Relaxed crystal structures

RbCl (Fm-3m), relaxed in r2SCAN:
{"group": "Fm-3m", "cell": {"a": 6.615}, "sites": [["Rb", "4a", 0, 0, 0], ["Cl", "4b", 0.5, 0.5, 0.5]]}

Rb3LaCl6 (Fm-3m), relaxed in r2SCAN:
{"group": "Fm-3m", "cell": {"a": 11.695}, "sites": [["La", "4a", 0, 0, 0], ["Rb", "4b", 0.5, 0.5, 0.5], ["Rb", "8c", 0.25, 0.25, 0.25], ["Cl", "24e", 0.2365, 0, 0]]}

RbCl3 (Pa-3), relaxed in r2SCAN:
{"group": "Pa-3", "cell": {"a": 8.091}, "sites": [["Rb", "4b", 0.5, 0.5, 0.5], ["Cl", "4a", 0, 0, 0], ["Cl", "8c", 0.1648, 0.1648, 0.1648]]}

RbBrCl2 (Pa-3), relaxed in r2SCAN:
{"group": "Pa-3", "cell": {"a": 8.163}, "sites": [["Rb", "4b", 0.5, 0.5, 0.5], ["Br", "4a", 0, 0, 0], ["Cl", "8c", 0.171, 0.171, 0.171]]}

RbCuCl2 (Pa-3), relaxed in r2SCAN:
{"group": "Pa-3", "cell": {"a": 8.058}, "sites": [["Rb", "4b", 0.5, 0.5, 0.5], ["Cu", "4a", 0, 0, 0], ["Cl", "8c", 0.1501, 0.1501, 0.1501]]}
